Relaxed structures: F-43m CdS(110) on Fm-3m ZrO2(110)

3 cells of CdS(110) on 4 of ZrO2(110), with [1-1-2] along [1-10]; the film is strained by +0.1% and +0.1% in the plane and −0.1% along its normal. The learned potential PET-MAD placed the film on the substrate, for up to three pairs of terminations. DFT then relaxed up to 6 Å on each side of the interface, with the rest of the substrate held and the rest of the film rigid, and the same atoms of each slab alone.

The interface (33 Cd, 88 O, 33 S and 44 Zr atoms), relaxed in r2SCAN+rVV10:
198
Lattice="7.1852 0 0 0 10.1614 0 0 0 56" pbc="T T F"
O 1.797 1.227 7.537
O 5.389 1.227 7.537
O 1.796 3.863 7.536
O 5.388 3.863 7.536
O 1.797 6.308 7.537
O 5.389 6.308 7.537
O 1.796 8.944 7.536
O 5.388 8.944 7.536
Zr 0.001 5.079 7.8
Zr 3.593 5.079 7.8
Zr 0.001 10.16 7.8
Zr 3.593 10.16 7.8
Zr 1.798 2.539 9.191
Zr 5.391 2.539 9.191
Zr 1.798 7.62 9.191
Zr 5.391 7.62 9.191
O 0.001 1.272 9.373
O 3.593 1.272 9.373
O 0.002 3.796 9.372
O 3.594 3.796 9.372
O 0.001 6.353 9.373
O 3.593 6.353 9.373
O 0.002 8.877 9.372
O 3.594 8.877 9.372
Zr 0 0 11.24
Zr 3.592 0 11.24
O 1.797 1.271 11.167
O 5.39 1.271 11.167
O 1.797 3.819 11.167
O 5.389 3.819 11.167
Zr 0 5.081 11.24
Zr 3.592 5.081 11.24
O 1.797 6.352 11.167
O 5.39 6.352 11.167
O 1.797 8.9 11.167
O 5.389 8.9 11.167
O 0 1.27 12.956
O 3.593 1.27 12.956
Zr 1.796 2.54 12.956
Zr 5.389 2.54 12.956
O 0 3.811 12.956
O 3.593 3.811 12.956
O 0 6.351 12.956
O 3.593 6.351 12.956
Zr 1.796 7.621 12.956
Zr 5.389 7.621 12.956
O 0 8.891 12.956
O 3.593 8.891 12.956
Zr 0 0 14.752
Zr 3.593 0 14.752
O 1.796 1.27 14.752
O 5.389 1.27 14.752
O 1.796 3.811 14.752
O 5.389 3.811 14.752
Zr 0 5.081 14.752
Zr 3.593 5.081 14.752
O 1.796 6.351 14.752
O 5.389 6.351 14.752
O 1.796 8.891 14.752
O 5.389 8.891 14.752
O 0 1.27 16.548
O 3.593 1.27 16.548
Zr 1.796 2.54 16.548
Zr 5.389 2.54 16.548
O 0 3.811 16.548
O 3.593 3.811 16.548
O 0 6.351 16.548
O 3.593 6.351 16.548
Zr 1.796 7.621 16.548
Zr 5.389 7.621 16.548
O 0 8.891 16.548
O 3.593 8.891 16.548
Zr 0 0 18.344
Zr 3.593 0 18.344
O 1.796 1.27 18.344
O 5.389 1.27 18.344
O 1.796 3.811 18.344
O 5.389 3.811 18.344
Zr 0 5.081 18.344
Zr 3.593 5.081 18.344
O 1.796 6.351 18.344
O 5.389 6.351 18.344
O 1.796 8.891 18.344
O 5.389 8.891 18.344
O 0 1.27 20.141
O 3.593 1.27 20.141
Zr 1.796 2.54 20.141
Zr 5.389 2.54 20.141
O 0 3.811 20.141
O 3.593 3.811 20.141
O 0 6.351 20.141
O 3.593 6.351 20.141
Zr 1.796 7.621 20.141
Zr 5.389 7.621 20.141
O 0 8.891 20.141
O 3.593 8.891 20.141
O 5.397 1.121 21.836
O 1.856 3.688 21.868
Zr 3.578 5.081 21.917
Zr 7.174 5.064 21.896
O 5.432 6.212 21.855
O 1.847 8.769 21.909
Zr 3.586 10.119 21.908
Zr 7.168 10.153 21.862
O 1.782 1.156 22.006
O 5.367 3.695 22.01
O 1.734 6.242 22.044
O 5.278 8.749 22.033
O 0.025 8.974 23.616
O 3.703 1.349 23.714
O 7.111 1.369 23.677
O 0.217 3.911 23.688
O 3.693 6.4 23.659
Zr 1.797 2.515 23.777
Zr 5.409 2.597 23.819
O 3.456 3.858 23.79
O 7.023 6.441 23.913
Zr 1.75 7.634 23.887
Zr 5.311 7.639 23.916
O 3.422 8.97 23.912
Zr 7.149 0.025 25.253
O 5.516 3.968 25.278
O 1.803 1.155 25.428
Zr 3.612 5.038 25.437
Zr 0.091 5.087 25.447
O 1.915 6.205 25.366
Zr 3.763 0.135 25.453
O 5.428 8.966 25.503
O 5.416 1.298 25.638
O 1.342 8.744 25.709
O 1.67 3.743 25.803
O 5.081 6.395 25.844
Cd 2.116 2.482 27.592
S 0.305 6.229 27.927
Cd 1.14 8.547 27.924
S 2.997 0.072 27.983
S 4.224 3.861 27.986
Cd 5.038 6.34 28.087
Cd 5.797 2.468 29.419
S 6.518 10.041 29.437
S 1.057 3.091 29.818
Cd 1.5 5.529 30.028
S 3.65 6.911 30.021
Cd 4.184 9.396 30.041
Cd 0.19 9.258 31.732
Cd 2.508 2.408 31.782
S 4.914 3.186 31.764
Cd 5 5.711 31.846
S 0.151 6.689 31.849
S 2.599 10.065 31.867
Cd 6.159 2.396 33.873
S 1.369 3.242 33.873
Cd 1.369 5.783 33.873
S 3.764 6.63 33.873
Cd 3.764 9.17 33.873
S 6.159 10.017 33.873
Cd 2.566 2.396 35.944
S 4.962 3.242 35.944
Cd 4.962 5.783 35.944
S 0.171 6.63 35.944
Cd 0.171 9.17 35.944
S 2.566 10.017 35.944
Cd 6.159 2.396 38.016
S 1.369 3.242 38.016
Cd 1.369 5.783 38.016
S 3.764 6.63 38.016
Cd 3.764 9.17 38.016
S 6.159 10.017 38.016
Cd 2.566 2.396 40.087
S 4.962 3.242 40.087
Cd 4.962 5.783 40.087
S 0.171 6.63 40.087
Cd 0.171 9.17 40.087
S 2.566 10.017 40.087
Cd 6.159 2.396 42.158
S 1.369 3.242 42.158
Cd 1.369 5.783 42.158
S 3.764 6.63 42.158
Cd 3.764 9.17 42.158
S 6.159 10.017 42.158
Cd 2.609 2.37 44.169
Cd 5.004 5.757 44.169
Cd 0.213 9.144 44.169
S 4.999 3.219 44.259
S 0.209 6.607 44.259
S 2.604 9.994 44.259
S 1.388 3.232 46.233
S 3.783 6.62 46.233
S 6.178 10.007 46.233
Cd 6.19 2.378 46.4
Cd 1.4 5.765 46.4
Cd 3.795 9.153 46.4
Cd 2.936 2.137 47.844
Cd 5.331 5.524 47.844
Cd 0.541 8.912 47.844
S 5.072 3.168 48.494
S 0.282 6.555 48.494
S 2.677 9.942 48.494

The strained slab of F-43m CdS(110) alone (33 Cd and 33 S atoms), relaxed in r2SCAN+rVV10:
66
Lattice="7.1852 0 0 0 10.1614 0 0 0 34.56" pbc="T T F"
S 5.061 3.145 6.803
S 0.27 6.53 6.802
S 2.664 9.92 6.801
Cd 2.927 2.113 7.451
Cd 5.321 5.5 7.454
Cd 0.532 8.885 7.451
Cd 6.184 2.351 8.896
Cd 1.393 5.736 8.897
Cd 3.787 9.126 8.894
S 1.383 3.204 9.066
S 3.777 6.592 9.066
S 6.173 9.978 9.064
S 4.994 3.19 11.039
S 0.203 6.576 11.039
S 2.599 9.962 11.037
Cd 2.604 2.338 11.127
Cd 4.998 5.727 11.127
Cd 0.208 9.113 11.127
Cd 6.154 2.365 13.138
S 1.363 3.212 13.138
Cd 1.363 5.753 13.138
S 3.758 6.599 13.138
Cd 3.758 9.14 13.138
S 6.154 9.986 13.138
Cd 2.561 2.365 15.209
S 4.956 3.212 15.209
Cd 4.956 5.753 15.209
S 0.166 6.599 15.209
Cd 0.166 9.14 15.209
S 2.561 9.986 15.209
Cd 6.154 2.365 17.28
S 1.363 3.212 17.28
Cd 1.363 5.753 17.28
S 3.758 6.599 17.28
Cd 3.758 9.14 17.28
S 6.154 9.986 17.28
Cd 2.561 2.365 19.352
S 4.956 3.212 19.352
Cd 4.956 5.753 19.352
S 0.166 6.599 19.352
Cd 0.166 9.14 19.352
S 2.561 9.986 19.352
Cd 6.154 2.365 21.423
S 1.363 3.212 21.423
Cd 1.363 5.753 21.423
S 3.758 6.599 21.423
Cd 3.758 9.14 21.423
S 6.154 9.986 21.423
Cd 2.603 2.34 23.434
Cd 4.998 5.727 23.434
Cd 0.208 9.114 23.434
S 4.994 3.189 23.524
S 0.203 6.576 23.524
S 2.599 9.963 23.524
S 1.383 3.202 25.498
S 3.778 6.589 25.498
S 6.173 9.976 25.498
Cd 6.184 2.348 25.665
Cd 1.394 5.735 25.665
Cd 3.789 9.122 25.665
Cd 2.931 2.107 27.109
Cd 5.326 5.494 27.109
Cd 0.536 8.881 27.109
S 5.066 3.137 27.759
S 0.276 6.524 27.759
S 2.671 9.912 27.759
